Relaxed structures: Pm-3m TmIn3(100) on Im-3m Nb(110)

3 cells of TmIn3(100) on 8 of Nb(110), with [011] along [001]; the film is strained by +2.3% and −3.6% in the plane and +0.8% along its normal. The learned potential PET-MAD placed the film on the substrate, for up to three pairs of terminations. DFT then relaxed up to 6 Å on each side of the interface, with the rest of the substrate held and the rest of the film rigid, and the same atoms of each slab alone.

The interface (27 In, 40 Nb and 9 Tm atoms), relaxed in r2SCAN+rVV10:
76
Lattice="-3.8039 -5.3795 0 5.7058 -8.0692 0 0 0 38.4" pbc="T T F"
Nb 0.949 -10.763 7.46
Nb -0.003 -8.073 7.46
Nb 2.85 -8.073 7.46
Nb -0.953 -5.383 7.46
Nb 1.899 -5.383 7.46
Nb -1.904 -2.694 7.46
Nb 0.949 -2.694 7.46
Nb -0.002 -0.004 7.46
Nb 2.851 -12.105 9.685
Nb 1.9 -9.416 9.685
Nb 4.753 -9.416 9.685
Nb -1.904 -6.726 9.685
Nb 0.949 -6.726 9.685
Nb 3.802 -6.726 9.685
Nb -0.002 -4.036 9.685
Nb 2.851 -4.036 9.685
Nb 0.951 -10.759 12.032
Nb 0 -8.069 12.032
Nb 2.853 -8.069 12.032
Nb -0.951 -5.38 12.032
Nb 1.902 -5.38 12.032
Nb -1.902 -2.69 12.032
Nb 0.951 -2.69 12.032
Nb 0 0 12.032
Nb 1.9 -9.417 14.31
Nb 0.934 -6.72 14.347
Nb 3.799 -6.728 14.31
Nb -2.843 -4.048 14.349
Nb 2.836 -4.029 14.349
Nb -0.941 -1.358 14.346
Nb -1.906 -6.728 14.362
Nb -0.004 -4.039 14.361
Nb 0.944 -10.767 16.536
Nb 2.846 -8.077 16.537
Nb -0.955 -5.384 16.643
Nb 0.938 -2.706 16.639
Nb 3.769 -10.753 16.674
Nb -0.001 -8.086 16.67
Nb 5.691 -8.073 16.669
Nb 1.92 -5.408 16.675
In 1.804 -9.35 18.966
In 3.893 -6.794 18.966
In 0.41 -6.426 19.144
In -2.391 -4.446 19.15
In 2.355 -3.675 19.146
In -0.454 -1.69 19.14
In 3.106 -10.328 21.433
In -1.931 -6.761 21.415
In 2.534 -5.895 21.432
Tm -0.029 -4.071 21.446
Tm 0.563 -8.532 21.67
Tm 5.076 -7.691 21.67
In 0.918 -10.802 23.799
In 2.818 -8.111 23.805
In 0.276 -6.288 23.792
In -2.22 -4.511 23.802
In 2.152 -3.645 23.801
In -0.347 -1.868 23.792
In 3.135 -10.354 26.054
Tm 0.599 -8.561 26.054
Tm 5.037 -7.665 26.054
In -1.937 -6.768 26.054
In 2.501 -5.872 26.054
Tm -0.035 -4.078 26.054
In 0.912 -10.803 28.405
In 2.816 -8.112 28.405
In 0.278 -6.32 28.405
In -2.256 -4.526 28.405
In 2.182 -3.629 28.405
In -0.356 -1.838 28.405
Tm 0.596 -8.561 30.66
Tm 5.034 -7.665 30.66
Tm -0.038 -4.078 30.66
In 3.132 -10.353 30.786
In -1.94 -6.767 30.786
In 2.498 -5.87 30.786

The strained slab of Pm-3m TmIn3(100) alone (27 In and 9 Tm atoms), relaxed in r2SCAN+rVV10:
36
Lattice="-3.8039 -5.3795 0 5.7058 -8.0692 0 0 0 25.6" pbc="T T F"
In 0.907 -10.815 6.995
In 2.808 -8.126 7.038
In 0.272 -6.333 6.995
In -2.264 -4.54 7.037
In 2.173 -3.644 7.037
In -0.362 -1.851 6.996
In 3.123 -10.368 9.369
In -1.949 -6.781 9.369
In 2.489 -5.884 9.369
Tm 0.587 -8.574 9.488
Tm 5.025 -7.678 9.488
Tm -0.047 -4.091 9.488
In 0.904 -10.816 11.708
In 2.806 -8.126 11.712
In 0.27 -6.333 11.707
In -2.266 -4.54 11.712
In 2.172 -3.643 11.712
In -0.364 -1.85 11.708
In 3.123 -10.367 13.986
Tm 0.587 -8.574 13.986
Tm 5.025 -7.677 13.986
In -1.948 -6.781 13.986
In 2.489 -5.884 13.986
Tm -0.047 -4.091 13.986
In 0.9 -10.816 16.337
In 2.804 -8.124 16.338
In 0.266 -6.333 16.337
In -2.268 -4.538 16.338
In 2.17 -3.642 16.338
In -0.368 -1.85 16.337
Tm 0.584 -8.574 18.592
Tm 5.022 -7.677 18.592
Tm -0.05 -4.091 18.592
In 3.12 -10.366 18.718
In -1.952 -6.78 18.718
In 2.486 -5.883 18.718

The interface (27 In, 40 Nb and 9 Tm atoms), relaxed in r2SCAN+rVV10:
76
Lattice="-3.8039 -5.3795 0 5.7058 -8.0692 0 0 0 38.4" pbc="T T F"
Nb 0.949 -10.763 7.357
Nb -0.003 -8.073 7.357
Nb 2.85 -8.073 7.357
Nb -0.953 -5.383 7.357
Nb 1.899 -5.383 7.357
Nb -1.904 -2.694 7.357
Nb 0.949 -2.694 7.357
Nb -0.002 -0.004 7.357
Nb 2.851 -12.105 9.583
Nb 1.9 -9.416 9.583
Nb 4.753 -9.416 9.583
Nb -1.904 -6.726 9.583
Nb 0.949 -6.726 9.583
Nb 3.802 -6.726 9.583
Nb -0.002 -4.036 9.583
Nb 2.851 -4.036 9.583
Nb 0.951 -10.759 11.93
Nb 0 -8.069 11.93
Nb 2.853 -8.069 11.93
Nb -0.951 -5.38 11.93
Nb 1.902 -5.38 11.93
Nb -1.902 -2.69 11.93
Nb 0.951 -2.69 11.93
Nb 0 0 11.93
Nb -0.925 -9.404 14.234
Nb 1.905 -9.385 14.232
Nb 0.958 -6.7 14.232
Nb -2.85 -4.033 14.21
Nb 0.026 -4.021 14.227
Nb 4.755 -9.404 14.257
Nb -1.867 -6.736 14.258
Nb 3.782 -6.699 14.258
Nb 1.006 -10.713 16.528
Nb 0.035 -8.042 16.525
Nb -3.779 -5.351 16.454
Nb -0.937 -5.312 16.532
Nb 1.911 -5.345 16.519
Nb -1.924 -2.733 16.5
Nb 0.967 -2.658 16.55
Nb 2.883 -8.038 16.564
In 4.599 -9.621 18.926
In -1.182 -6.858 19.018
In 3.427 -6.077 19.018
Tm 2.674 -12.344 19.172
Tm 1.468 -8.717 19.28
Tm 0.791 -4.205 19.277
In -0.703 -8.981 21.491
In 3.882 -7.994 21.465
In 1.269 -6.333 21.485
In 0.665 -1.693 21.463
In 1.924 -10.686 21.62
In -1.22 -4.43 21.624
Tm 2.245 -12.952 23.836
In 4.159 -10.243 23.809
Tm 1.603 -8.467 23.819
In -0.932 -6.692 23.785
In 3.499 -5.792 23.785
Tm 0.977 -3.996 23.818
In 1.926 -10.713 26.082
In -0.61 -8.92 26.082
In 3.828 -8.023 26.082
In 1.292 -6.23 26.082
In -1.244 -4.437 26.082
In 0.658 -1.747 26.082
Tm 2.242 -12.955 28.363
Tm 1.608 -8.472 28.363
Tm 0.974 -3.989 28.363
In 4.144 -10.263 28.495
In -0.928 -6.677 28.495
In 3.51 -5.78 28.495
In 1.931 -10.715 30.864
In -0.608 -8.924 30.865
In 3.83 -8.027 30.865
In 1.297 -6.232 30.864
In -1.242 -4.441 30.865
In 0.663 -1.749 30.864

The strained slab of Pm-3m TmIn3(100) alone (27 In and 9 Tm atoms), relaxed in r2SCAN+rVV10:
36
Lattice="-3.8039 -5.3795 0 5.7058 -8.0692 0 0 0 25.6" pbc="T T F"
In 4.156 -10.242 6.99
In -0.916 -6.656 6.99
In 3.522 -5.76 6.99
Tm 2.254 -12.932 7.182
Tm 1.62 -8.45 7.182
Tm 0.986 -3.967 7.182
In 1.937 -10.691 9.341
In 1.303 -6.208 9.341
In 0.669 -1.725 9.341
In -0.599 -8.898 9.36
In 3.839 -8.001 9.36
In -1.233 -4.415 9.36
Tm 2.255 -12.932 11.649
Tm 1.621 -8.449 11.649
Tm 0.987 -3.966 11.649
In 4.157 -10.242 11.682
In -0.915 -6.656 11.682
In 3.523 -5.76 11.682
In 1.938 -10.691 13.936
In -0.598 -8.898 13.936
In 3.84 -8.001 13.936
In 1.304 -6.208 13.936
In -1.232 -4.415 13.936
In 0.67 -1.725 13.936
Tm 2.254 -12.933 16.218
Tm 1.62 -8.45 16.218
Tm 0.986 -3.967 16.218
In 4.155 -10.241 16.35
In -0.916 -6.655 16.35
In 3.521 -5.758 16.35
In 1.943 -10.693 18.718
In -0.596 -8.902 18.72
In 3.842 -8.005 18.72
In 1.309 -6.21 18.718
In -1.23 -4.419 18.72
In 0.675 -1.727 18.718
